Relaxed structures from a DFT study of the reaction O-H* + HfCl4 → O-HfCl3* + HCl (first ligand exchange) on Si(111), with one OH on each top Si atom

They can include metastable forms and reference structures, such as a clean host or a free molecule. Learned potentials proposed many of the starting structures, and made any amorphous part.

A slab (H18O9Si54), relaxed in r2SCAN+rVV10 with the first 27 atoms held:
81
Lattice="11.531 0 0 -5.7655 9.9861 0 0 0 27.5" pbc="T T F"
H 1.922 1.11 6
H 5.765 1.11 6
H 9.609 1.11 6
H 0 4.439 6
H 3.843 4.439 6
H 7.687 4.439 6
H -1.922 7.767 6
H 1.922 7.767 6
H 5.765 7.767 6
Si 1.922 1.11 7.495
Si 5.765 1.11 7.495
Si 9.609 1.11 7.495
Si 0 4.438 7.495
Si 3.844 4.438 7.495
Si 7.687 4.438 7.495
Si -1.922 7.767 7.495
Si 1.922 7.767 7.495
Si 5.766 7.767 7.495
Si 0 0 8.28
Si 3.844 0 8.28
Si 7.687 0 8.28
Si -1.922 3.329 8.28
Si 1.922 3.329 8.28
Si 5.766 3.329 8.28
Si -3.844 6.657 8.28
Si 0 6.657 8.28
Si 3.844 6.657 8.28
Si 0 0.001 10.628
Si 3.844 0.001 10.628
Si 7.688 0 10.628
Si -1.921 3.33 10.628
Si 1.922 3.329 10.629
Si 5.765 3.329 10.628
Si -3.843 6.658 10.628
Si 0.001 6.658 10.628
Si 3.844 6.658 10.628
Si 0.001 2.22 11.414
Si 3.844 2.219 11.414
Si 7.688 2.219 11.411
Si -1.921 5.548 11.413
Si 1.923 5.548 11.413
Si 5.767 5.548 11.413
Si -3.843 8.876 11.411
Si 0.001 8.877 11.413
Si 3.844 8.877 11.414
Si 0.002 2.191 13.768
Si 3.845 2.191 13.769
Si 7.688 2.19 13.763
Si -1.921 5.519 13.767
Si 1.923 5.52 13.767
Si 5.766 5.52 13.767
Si -3.843 8.848 13.764
Si 0 8.848 13.767
Si 3.845 8.848 13.768
Si 1.923 1.073 14.542
Si 5.769 1.075 14.542
Si 9.61 1.075 14.542
Si 0.002 4.404 14.543
Si 3.845 4.404 14.544
Si 7.689 4.402 14.541
Si -1.922 7.732 14.542
Si 1.922 7.732 14.543
Si 5.768 7.732 14.543
O 1.924 0.949 16.209
O 5.773 0.96 16.209
O 9.607 0.963 16.209
O 0.002 4.289 16.21
O 3.844 4.289 16.211
O 7.688 4.281 16.208
O -1.926 7.617 16.209
O 1.922 7.614 16.21
O 5.771 7.618 16.21
H 1.934 1.788 16.683
H 5.797 1.803 16.677
H 9.604 1.805 16.676
H 0.007 5.131 16.678
H 3.849 5.131 16.679
H 7.696 5.12 16.68
H -1.932 8.46 16.677
H 1.92 8.456 16.679
H 5.783 8.46 16.677

A slab (Cl4H18HfO9Si54), relaxed in r2SCAN+rVV10 with the first 27 atoms held:
86
Lattice="11.531 0 0 -5.7655 9.9861 0 0 0 27.5" pbc="T T F"
H 1.922 1.11 6
H 5.765 1.11 6
H 9.609 1.11 6
H 0 4.439 6
H 3.843 4.439 6
H 7.687 4.439 6
H -1.922 7.767 6
H 1.922 7.767 6
H 5.765 7.767 6
Si 1.922 1.11 7.495
Si 5.765 1.11 7.495
Si 9.609 1.11 7.495
Si 0 4.438 7.495
Si 3.844 4.438 7.495
Si 7.687 4.438 7.495
Si -1.922 7.767 7.495
Si 1.922 7.767 7.495
Si 5.766 7.767 7.495
Si 0 0 8.28
Si 3.844 0 8.28
Si 7.687 0 8.28
Si -1.922 3.329 8.28
Si 1.922 3.329 8.28
Si 5.766 3.329 8.28
Si -3.844 6.657 8.28
Si 0 6.657 8.28
Si 3.844 6.657 8.28
Si -0.002 0.014 10.615
Si 7.689 0.024 10.63
Si 1.891 3.345 10.642
Si 5.757 3.316 10.633
Si -3.817 6.641 10.598
Si 3.815 6.654 10.622
Si -1.907 9.982 10.612
Si 9.594 3.324 10.655
Si 0.041 6.64 10.657
Si 5.762 5.563 11.315
Si -3.838 8.862 11.313
Si 3.806 2.218 11.38
Si -1.898 5.553 11.429
Si 0.019 8.874 11.403
Si 3.845 8.879 11.369
Si -0.017 2.217 11.459
Si 7.667 2.225 11.498
Si 1.955 5.527 11.559
Si 5.795 5.587 13.626
Si -3.819 8.818 13.619
Si 3.744 2.167 13.719
Si 0.065 8.85 13.75
Si 3.867 8.873 13.697
Si -0.041 2.21 13.831
Si -1.855 5.579 13.786
Si 7.638 2.237 13.905
Si 2.015 5.505 14.008
Si 1.839 0.969 14.509
Si 5.641 1.084 14.503
Si 7.698 4.538 14.482
Si -1.886 7.827 14.516
Si 5.798 7.779 14.473
Si 9.565 1.053 14.588
Si 4.061 4.329 14.563
Si 0.001 4.425 14.647
Si 2.002 7.792 14.614
O 1.759 0.484 16.098
O 4.826 4.067 16.127
O 7.375 4.873 16.099
O 5.864 7.762 16.127
O 9.543 0.745 16.225
O 5.189 1.074 16.18
H 5.711 4.534 16.179
O -1.77 8.123 16.151
O -0.325 4.473 16.267
O 2.046 7.951 16.257
H 4.909 0.193 16.495
H 6.071 8.621 16.521
H 2.614 8.652 16.6
H -2.541 7.949 16.703
H 1.808 1.19 16.765
H 9.052 1.355 16.793
H 7.771 4.307 16.782
H 0.386 4.228 16.873
Cl 2.397 3.122 17.345
Hf 4.785 2.643 17.826
Cl 7.244 2.452 17.886
Cl 4.213 0.711 19.022
Cl 4.889 4.27 19.475

A slab (Cl4H18HfO9Si54), relaxed in r2SCAN+rVV10 with the first 27 atoms held:
86
Lattice="11.531 0 0 -5.7655 9.9861 0 0 0 27.5" pbc="T T F"
H 1.922 1.11 6
H 5.765 1.11 6
H 9.609 1.11 6
H 0 4.439 6
H 3.843 4.439 6
H 7.687 4.439 6
H -1.922 7.767 6
H 1.922 7.767 6
H 5.765 7.767 6
Si 1.922 1.11 7.495
Si 5.765 1.11 7.495
Si 9.609 1.11 7.495
Si 0 4.438 7.495
Si 3.844 4.438 7.495
Si 7.687 4.438 7.495
Si -1.922 7.767 7.495
Si 1.922 7.767 7.495
Si 5.766 7.767 7.495
Si 0 0 8.28
Si 3.844 0 8.28
Si 7.687 0 8.28
Si -1.922 3.329 8.28
Si 1.922 3.329 8.28
Si 5.766 3.329 8.28
Si -3.844 6.657 8.28
Si 0 6.657 8.28
Si 3.844 6.657 8.28
Si -1.911 3.336 10.623
Si 5.785 3.333 10.621
Si 1.915 3.352 10.593
Si 7.674 6.644 10.64
Si 3.866 6.66 10.646
Si -1.919 9.955 10.618
Si 1.921 9.954 10.637
Si 5.756 9.981 10.633
Si -0.015 6.697 10.653
Si 3.837 2.208 11.271
Si 0.02 2.228 11.375
Si 7.706 2.191 11.366
Si -1.927 5.552 11.432
Si 1.917 5.57 11.373
Si -3.853 8.867 11.408
Si 5.772 5.528 11.491
Si -0.005 8.914 11.533
Si 3.846 8.871 11.473
Si 3.781 2.212 13.564
Si 0.048 2.249 13.707
Si 7.76 2.153 13.699
Si 1.889 5.594 13.704
Si -1.912 5.563 13.797
Si -3.876 8.854 13.754
Si 5.767 5.491 13.893
Si 3.849 8.856 13.853
Si -0.032 8.964 13.963
Si 3.748 4.376 14.437
Si 1.933 1.09 14.496
Si 9.73 1.121 14.543
Si 5.724 1.328 14.508
Si 7.745 4.324 14.516
Si 0.022 4.448 14.54
Si 5.774 7.734 14.629
Si -1.978 7.777 14.613
Si 1.899 7.755 14.613
O 2.084 1.016 16.143
O 10.086 1.363 16.132
O 5.536 2.09 16.084
H 4.693 2.632 16.12
O 3.585 3.913 16.05
O 7.891 3.905 16.196
O 0.044 4.406 16.2
O 1.892 7.364 16.229
O -2.094 7.618 16.261
O 5.841 7.833 16.275
H 8.686 4.244 16.638
H 0.409 5.189 16.631
H 1.684 1.721 16.663
H 3.904 4.521 16.742
H -2.53 8.33 16.742
H 9.493 0.977 16.796
H 5.873 7.015 16.789
H 1.843 8.102 16.852
Cl 7.515 0.409 17.359
Hf 6.729 2.716 17.822
Cl 5.682 4.953 17.933
Cl 8.66 3.213 19.049
Cl 5.205 1.973 19.408

A slab (Cl4H18HfO9Si54), relaxed in r2SCAN+rVV10 with the first 27 atoms held:
86
Lattice="11.531 0 0 -5.7655 9.9861 0 0 0 27.5" pbc="T T F"
H 1.922 1.11 6
H 5.765 1.11 6
H 9.609 1.11 6
H 0 4.439 6
H 3.843 4.439 6
H 7.687 4.439 6
H -1.922 7.767 6
H 1.922 7.767 6
H 5.765 7.767 6
Si 1.922 1.11 7.495
Si 5.765 1.11 7.495
Si 9.609 1.11 7.495
Si 0 4.438 7.495
Si 3.844 4.438 7.495
Si 7.687 4.438 7.495
Si -1.922 7.767 7.495
Si 1.922 7.767 7.495
Si 5.766 7.767 7.495
Si 0 0 8.28
Si 3.844 0 8.28
Si 7.687 0 8.28
Si -1.922 3.329 8.28
Si 1.922 3.329 8.28
Si 5.766 3.329 8.28
Si -3.844 6.657 8.28
Si 0 6.657 8.28
Si 3.844 6.657 8.28
Si -1.916 3.335 10.627
Si 1.918 3.345 10.591
Si 5.789 3.336 10.629
Si 7.68 6.643 10.642
Si 3.865 6.657 10.637
Si -1.915 9.957 10.617
Si 1.914 9.963 10.636
Si 5.756 9.979 10.629
Si -0.018 6.691 10.654
Si 3.842 2.209 11.282
Si 0.018 2.225 11.37
Si 7.707 2.194 11.396
Si 1.919 5.563 11.358
Si -3.848 8.869 11.398
Si 3.836 8.869 11.445
Si -1.927 5.546 11.451
Si 5.773 5.538 11.493
Si -0.006 8.908 11.53
Si 3.794 2.219 13.578
Si 0.046 2.239 13.699
Si 7.76 2.156 13.743
Si 1.891 5.577 13.682
Si -3.864 8.856 13.741
Si -1.912 5.541 13.826
Si 3.824 8.85 13.811
Si 5.771 5.513 13.895
Si -0.034 8.951 13.957
Si 3.764 4.391 14.437
Si 1.937 1.089 14.485
Si 9.739 1.096 14.538
Si 5.723 1.306 14.531
Si 0.038 4.432 14.543
Si 7.725 4.331 14.562
Si 1.891 7.729 14.594
Si -1.975 7.764 14.612
Si 5.759 7.767 14.593
O 2.03 0.988 16.141
O 10.171 1.215 16.13
O 5.502 2.035 16.12
H 4.702 2.641 16.129
O 3.629 3.939 16.055
O 7.806 3.93 16.238
O 0.139 4.379 16.198
O 1.887 7.297 16.202
O 5.796 7.799 16.249
O -2.085 7.608 16.261
H 1.749 1.763 16.641
H 0.512 5.168 16.611
H 3.955 4.541 16.747
H 5.727 8.67 16.656
H 9.497 0.966 16.784
H 8.385 4.489 16.777
H 1.828 8.02 16.841
H -2.444 8.351 16.757
Cl 7.531 0.306 17.169
Hf 6.7 2.56 17.881
Cl 5.616 4.684 18.195
Cl 8.706 3.006 19.006
Cl 5.357 1.561 19.491

A slab (Cl4H18HfO9Si54), relaxed in r2SCAN+rVV10 with the first 27 atoms held:
86
Lattice="11.531 0 0 -5.7655 9.9861 0 0 0 27.5" pbc="T T F"
H 1.922 1.11 6
H 5.765 1.11 6
H 9.609 1.11 6
H 0 4.439 6
H 3.844 4.439 6
H 7.687 4.439 6
H -1.922 7.768 6
H 1.922 7.768 6
H 5.765 7.768 6
Si 1.922 1.11 7.495
Si 5.766 1.11 7.495
Si 9.609 1.11 7.495
Si 0 4.438 7.495
Si 3.844 4.438 7.495
Si 7.687 4.438 7.495
Si -1.922 7.767 7.495
Si 1.922 7.767 7.495
Si 5.766 7.767 7.495
Si 0 0 8.28
Si 3.844 0 8.28
Si 7.687 0 8.28
Si -1.922 3.329 8.28
Si 1.922 3.329 8.28
Si 5.766 3.329 8.28
Si -3.844 6.658 8.28
Si 0 6.658 8.28
Si 3.844 6.658 8.28
Si 0.013 0.004 10.626
Si 1.926 3.334 10.617
Si 9.607 3.328 10.617
Si 5.778 3.359 10.643
Si 3.859 6.632 10.633
Si 0 6.66 10.625
Si -1.922 9.972 10.63
Si 1.904 9.981 10.617
Si 7.665 6.663 10.651
Si 3.842 8.866 11.333
Si 0.003 2.23 11.39
Si 3.858 2.216 11.356
Si 7.691 2.21 11.398
Si -1.929 5.549 11.381
Si 1.921 5.549 11.409
Si -0.004 8.869 11.441
Si 5.767 5.562 11.549
Si -3.845 8.88 11.462
Si 0.016 2.229 13.732
Si 3.873 2.193 13.678
Si 7.685 2.186 13.743
Si -1.933 5.531 13.715
Si 3.81 8.857 13.651
Si 1.912 5.532 13.759
Si -0.009 8.849 13.808
Si -3.839 8.893 13.846
Si 5.757 5.55 13.995
Si 9.639 1.069 14.441
Si 5.764 1.089 14.54
Si 1.951 1.161 14.534
Si -0.023 4.435 14.531
Si 1.938 7.739 14.542
Si 3.785 4.353 14.56
Si 7.743 4.371 14.572
Si -1.931 7.706 14.569
Si 5.708 7.863 14.596
O 9.767 0.732 16.087
O 5.748 1.019 16.199
O 1.99 1.258 16.186
O 3.573 3.96 16.172
O 7.967 4.042 16.187
O -0.057 4.347 16.19
O -1.917 7.419 16.208
O 2.058 7.596 16.193
O 5.472 8.319 16.274
H 4.996 9.189 16.285
H 2.335 2.094 16.529
H -0.25 5.172 16.649
H 9.841 1.47 16.704
H 5.741 1.859 16.669
H 2.169 8.398 16.718
H 3.63 4.679 16.812
H 7.911 4.779 16.804
H -2.134 8.148 16.804
Cl 5.761 5.633 17.617
Cl -3.739 8.996 18.435
Hf 5.774 7.839 18.472
Cl 3.835 9.119 18.771
Cl 5.899 7.11 20.678

A slab (Cl3H17HfO9Si54), relaxed in r2SCAN+rVV10 with the first 27 atoms held:
84
Lattice="11.531 0 0 -5.7655 9.9861 0 0 0 27.5" pbc="T T F"
H 1.922 1.11 6
H 5.765 1.11 6
H 9.609 1.11 6
H 0 4.439 6
H 3.843 4.439 6
H 7.687 4.439 6
H -1.922 7.767 6
H 1.922 7.767 6
H 5.765 7.767 6
Si 1.922 1.11 7.495
Si 5.765 1.11 7.495
Si 9.609 1.11 7.495
Si 0 4.438 7.495
Si 3.844 4.438 7.495
Si 7.687 4.438 7.495
Si -1.922 7.767 7.495
Si 1.922 7.767 7.495
Si 5.766 7.767 7.495
Si 0 0 8.28
Si 3.844 0 8.28
Si 7.687 0 8.28
Si -1.922 3.329 8.28
Si 1.922 3.329 8.28
Si 5.766 3.329 8.28
Si -3.844 6.657 8.28
Si 0 6.657 8.28
Si 3.844 6.657 8.28
Si 0.001 0.002 10.639
Si 3.841 0.009 10.635
Si -1.901 3.341 10.61
Si 1.924 3.325 10.641
Si 5.744 3.347 10.617
Si -3.845 6.662 10.638
Si -0.003 6.652 10.637
Si 3.848 6.653 10.64
Si 1.923 9.946 10.604
Si 7.687 2.201 11.233
Si -0.002 2.22 11.436
Si 3.85 2.222 11.449
Si -1.927 5.549 11.43
Si 1.922 5.545 11.429
Si -3.84 8.882 11.436
Si -0.008 8.877 11.418
Si 3.848 8.874 11.434
Si 5.771 5.555 11.452
Si 7.689 2.229 13.514
Si -0.002 2.235 13.802
Si 3.853 2.242 13.823
Si 1.918 5.539 13.785
Si -1.926 5.551 13.79
Si 5.77 5.569 13.824
Si -3.841 8.899 13.799
Si -0.007 8.883 13.778
Si 3.825 8.876 13.802
Si 5.848 1.152 14.458
Si 9.539 1.155 14.453
Si 7.688 4.353 14.457
Si 1.923 1.122 14.594
Si -0.006 4.455 14.594
Si 3.842 4.467 14.607
Si -1.931 7.774 14.574
Si 1.893 7.757 14.565
Si 5.766 7.808 14.591
O 7.697 3.862 16.024
O 6.211 1.296 16.142
O 9.214 1.33 16.141
O 1.894 1.035 16.25
O 0.098 4.532 16.242
O -2.006 7.813 16.234
O 1.71 7.834 16.212
O 5.643 7.922 16.243
O 3.689 4.54 16.252
H 6.036 0.51 16.686
H 9.498 0.594 16.706
H 1.895 1.868 16.733
H -1.298 7.369 16.713
H -0.608 4.172 16.802
H 4.417 4.26 16.829
H 2.289 7.3 16.767
H 6.452 7.877 16.762
Hf 7.695 2.533 17.452
Cl 7.713 0.381 18.586
Cl -1.972 3.466 18.583
Cl 5.831 3.468 18.577

A slab (Cl3H17HfO9Si54), relaxed in r2SCAN+rVV10 with the first 27 atoms held:
84
Lattice="11.531 0 0 -5.7655 9.9861 0 0 0 27.5" pbc="T T F"
H 1.922 1.11 6
H 5.765 1.11 6
H 9.609 1.11 6
H 0 4.439 6
H 3.843 4.439 6
H 7.687 4.439 6
H -1.922 7.767 6
H 1.922 7.767 6
H 5.765 7.767 6
Si 1.922 1.11 7.495
Si 5.765 1.11 7.495
Si 9.609 1.11 7.495
Si 0 4.438 7.495
Si 3.844 4.438 7.495
Si 7.687 4.438 7.495
Si -1.922 7.767 7.495
Si 1.922 7.767 7.495
Si 5.766 7.767 7.495
Si 0 0 8.28
Si 3.844 0 8.28
Si 7.687 0 8.28
Si -1.922 3.329 8.28
Si 1.922 3.329 8.28
Si 5.766 3.329 8.28
Si -3.844 6.657 8.28
Si 0 6.657 8.28
Si 3.844 6.657 8.28
Si -0.001 0.005 10.642
Si -1.898 3.339 10.614
Si 1.917 3.33 10.63
Si 5.75 3.352 10.617
Si -0.01 6.652 10.635
Si 3.861 6.658 10.641
Si 7.68 6.652 10.646
Si 1.923 9.947 10.609
Si -1.924 9.984 10.626
Si 7.69 2.203 11.244
Si 3.844 2.218 11.396
Si -1.931 5.542 11.445
Si 1.928 5.555 11.398
Si -3.842 8.877 11.424
Si -0.008 8.871 11.421
Si 3.848 8.877 11.447
Si 0.002 2.223 11.45
Si 5.768 5.549 11.492
Si 7.687 2.23 13.529
Si 3.839 2.24 13.743
Si 1.937 5.568 13.738
Si 0.013 2.254 13.826
Si -1.933 5.534 13.813
Si -3.84 8.889 13.779
Si -0.005 8.864 13.782
Si 3.833 8.887 13.821
Si 5.767 5.557 13.887
Si 5.811 1.147 14.394
Si 9.549 1.17 14.461
Si 7.689 4.331 14.526
Si 1.943 1.113 14.569
Si 3.81 4.435 14.59
Si 0.031 4.494 14.58
Si -1.939 7.762 14.574
Si 1.91 7.757 14.592
Si 5.775 7.816 14.611
O 6.09 1.326 16.082
O 9.219 1.338 16.149
O 7.701 3.826 16.091
O 1.998 1.024 16.226
O 3.535 4.354 16.224
O 0.054 4.605 16.235
O 1.821 7.568 16.229
O -2.033 7.803 16.234
O 5.704 7.985 16.259
H 0.888 4.875 16.637
H 5.677 0.664 16.656
H 9.674 0.706 16.727
H 2.123 1.853 16.701
H -1.468 7.186 16.714
H 6.532 7.952 16.75
H 4.258 4.128 16.832
H 1.881 8.335 16.824
Hf 7.622 2.423 17.45
Cl 7.542 0.103 18.342
Cl 5.676 3.255 18.536
Cl 9.298 3.163 18.89

A slab (Cl3H17HfO9Si54), relaxed in r2SCAN+rVV10 with the first 27 atoms held:
84
Lattice="11.531 0 0 -5.7655 9.9861 0 0 0 27.5" pbc="T T F"
H 1.922 1.11 6
H 5.765 1.11 6
H 9.609 1.11 6
H 0 4.439 6
H 3.843 4.439 6
H 7.687 4.439 6
H -1.922 7.767 6
H 1.922 7.767 6
H 5.765 7.767 6
Si 1.922 1.11 7.495
Si 5.765 1.11 7.495
Si 9.609 1.11 7.495
Si 0 4.438 7.495
Si 3.844 4.438 7.495
Si 7.687 4.438 7.495
Si -1.922 7.767 7.495
Si 1.922 7.767 7.495
Si 5.766 7.767 7.495
Si 0 0 8.28
Si 3.844 0 8.28
Si 7.687 0 8.28
Si -1.922 3.329 8.28
Si 1.922 3.329 8.28
Si 5.766 3.329 8.28
Si -3.844 6.657 8.28
Si 0 6.657 8.28
Si 3.844 6.657 8.28
Si 11.527 0 10.627
Si -1.899 3.349 10.616
Si 1.909 3.34 10.628
Si 5.753 3.353 10.606
Si 3.85 6.646 10.646
Si 7.69 6.651 10.642
Si 1.915 9.947 10.615
Si -1.914 9.97 10.625
Si 0.002 6.665 10.658
Si 7.689 2.207 11.24
Si 3.84 2.214 11.345
Si -0.001 2.214 11.424
Si -3.846 8.879 11.402
Si 3.847 8.869 11.425
Si 1.925 5.549 11.458
Si 5.775 5.549 11.47
Si -1.918 5.554 11.463
Si -0.003 8.884 11.491
Si 7.683 2.238 13.523
Si 3.819 2.217 13.669
Si -3.849 8.881 13.747
Si 0 2.233 13.785
Si 1.925 5.545 13.829
Si -1.911 5.553 13.838
Si 3.827 8.864 13.786
Si 5.783 5.544 13.853
Si 0 8.901 13.892
Si 9.542 1.144 14.406
Si 5.795 1.221 14.449
Si 1.932 1.103 14.532
Si 7.715 4.344 14.523
Si 3.852 4.381 14.548
Si 0.012 4.434 14.624
Si -1.96 7.78 14.602
Si 1.927 7.754 14.637
Si 5.769 7.797 14.577
O 9.197 1.301 16.089
O 5.931 1.638 16.12
O 7.77 3.872 16.095
O 2.045 1.023 16.19
O 3.884 3.961 16.17
O 5.694 7.925 16.231
O 0.164 4.387 16.264
O 2.004 7.595 16.271
O -2.121 7.69 16.254
H 5.177 2.176 16.429
H 9.538 0.593 16.659
H 2.041 1.867 16.658
H 6.513 7.784 16.719
H -0.581 4.147 16.834
H 3.942 4.651 16.841
H -1.972 8.491 16.765
H 1.939 8.369 16.855
Hf 7.708 2.453 17.444
Cl 7.667 0.141 18.298
Cl 9.608 3.2 18.639
Cl 5.975 3.305 18.785

A slab (Cl3H17HfO9Si54), relaxed in r2SCAN+rVV10 with the first 27 atoms held:
84
Lattice="11.531 0 0 -5.7655 9.9861 0 0 0 27.5" pbc="T T F"
H 1.922 1.11 6
H 5.765 1.11 6
H 9.609 1.11 6
H 0 4.439 6
H 3.844 4.439 6
H 7.687 4.439 6
H -1.922 7.768 6
H 1.922 7.768 6
H 5.765 7.768 6
Si 1.922 1.11 7.495
Si 5.766 1.11 7.495
Si 9.609 1.11 7.495
Si 0 4.438 7.495
Si 3.844 4.438 7.495
Si 7.687 4.438 7.495
Si -1.922 7.767 7.495
Si 1.922 7.767 7.495
Si 5.766 7.767 7.495
Si 0 0 8.28
Si 3.844 0 8.28
Si 7.687 0 8.28
Si -1.922 3.329 8.28
Si 1.922 3.329 8.28
Si 5.766 3.329 8.28
Si -3.844 6.658 8.28
Si 0 6.658 8.28
Si 3.844 6.658 8.28
Si 3.871 0.008 10.632
Si 7.661 0.008 10.633
Si 1.94 3.326 10.619
Si 9.592 3.325 10.618
Si 3.852 6.648 10.627
Si 7.679 6.649 10.626
Si 0.001 6.667 10.627
Si 5.766 9.977 10.613
Si 5.766 3.339 10.666
Si 0.001 2.222 11.336
Si -1.919 5.544 11.383
Si 1.921 5.545 11.386
Si -3.82 8.88 11.357
Si 3.822 8.88 11.359
Si 3.843 2.215 11.465
Si 7.69 2.214 11.466
Si 5.767 5.561 11.486
Si 0.001 8.867 11.482
Si 0.001 2.222 13.658
Si -1.919 5.524 13.72
Si 1.921 5.524 13.724
Si -3.812 8.847 13.685
Si 3.812 8.847 13.688
Si 3.838 2.199 13.848
Si 7.695 2.2 13.85
Si 5.766 5.562 13.876
Si 0 8.842 13.872
Si 1.857 1.059 14.478
Si 9.677 1.058 14.479
Si 0.001 4.41 14.494
Si 5.767 7.859 14.488
Si 5.767 1.079 14.627
Si 3.814 4.433 14.589
Si 7.72 4.434 14.588
Si -1.952 7.702 14.57
Si 1.953 7.703 14.572
O -0.002 4.189 16.137
O 5.77 8.327 16.063
O 1.542 0.898 16.168
O 9.995 0.9 16.168
O 3.715 4.335 16.244
O 7.821 4.344 16.244
O -2.093 7.414 16.198
O 2.09 7.419 16.2
O 5.765 0.981 16.282
H 1.599 1.725 16.679
H 9.941 1.728 16.677
H 0.015 4.962 16.712
H 3.469 5.144 16.708
H 8.089 5.149 16.701
H 5.769 1.803 16.783
H -2.43 8.086 16.808
H 2.428 8.092 16.809
Hf 5.772 9.662 17.483
Cl 0.009 1.863 18.56
Cl -3.909 8.76 18.646
Cl 3.918 8.764 18.645

A slab (Cl3H17HfO9Si54), relaxed in r2SCAN+rVV10 with the first 27 atoms held:
84
Lattice="11.531 0 0 -5.7655 9.9861 0 0 0 27.5" pbc="T T F"
H 1.922 1.11 6
H 5.765 1.11 6
H 9.609 1.11 6
H 0 4.439 6
H 3.843 4.439 6
H 7.687 4.439 6
H -1.922 7.767 6
H 1.922 7.767 6
H 5.765 7.767 6
Si 1.922 1.11 7.495
Si 5.765 1.11 7.495
Si 9.609 1.11 7.495
Si 0 4.438 7.495
Si 3.844 4.438 7.495
Si 7.687 4.438 7.495
Si -1.922 7.767 7.495
Si 1.922 7.767 7.495
Si 5.766 7.767 7.495
Si 0 0 8.28
Si 3.844 0 8.28
Si 7.687 0 8.28
Si -1.922 3.329 8.28
Si 1.922 3.329 8.28
Si 5.766 3.329 8.28
Si -3.844 6.657 8.28
Si 0 6.657 8.28
Si 3.844 6.657 8.28
Si 0.006 0.001 10.635
Si -1.902 3.341 10.613
Si 1.921 3.334 10.631
Si 5.749 3.354 10.615
Si 3.851 6.648 10.642
Si -0.011 6.656 10.64
Si 7.681 6.657 10.644
Si 1.921 9.947 10.607
Si -1.917 9.985 10.632
Si 7.686 2.204 11.244
Si 0.004 2.22 11.424
Si 3.848 2.221 11.405
Si -1.932 5.546 11.444
Si 1.916 5.553 11.423
Si -3.837 8.88 11.432
Si -0.002 8.875 11.442
Si 3.851 8.87 11.419
Si 5.77 5.552 11.485
Si 7.692 2.232 13.529
Si 0.018 2.237 13.785
Si 3.851 2.236 13.756
Si -1.938 5.539 13.81
Si 1.906 5.551 13.775
Si -3.833 8.893 13.792
Si 0.009 8.876 13.815
Si 3.838 8.867 13.778
Si 5.764 5.553 13.876
Si 9.564 1.145 14.404
Si 5.83 1.163 14.441
Si 7.688 4.335 14.526
Si 1.946 1.123 14.572
Si 3.809 4.43 14.584
Si -0.006 4.452 14.594
Si -1.93 7.767 14.583
Si 1.929 7.751 14.596
Si 5.774 7.811 14.594
O 9.268 1.299 16.092
O 6.129 1.377 16.128
O 7.73 3.827 16.091
O 1.986 1.085 16.23
O 3.694 4.201 16.222
O 0.102 4.516 16.242
O 1.944 7.581 16.237
O -2.027 7.817 16.243
O 5.667 7.976 16.244
H 9.687 0.633 16.658
H 5.615 0.812 16.724
H 2.157 1.926 16.67
H -1.387 7.287 16.732
H 6.488 7.947 16.747
H -0.559 4.077 16.801
H 3.499 4.965 16.776
H 2.004 8.359 16.818
Hf 7.744 2.418 17.445
Cl 7.746 0.097 18.337
Cl 9.677 3.196 18.585
Cl 6.047 3.187 18.852
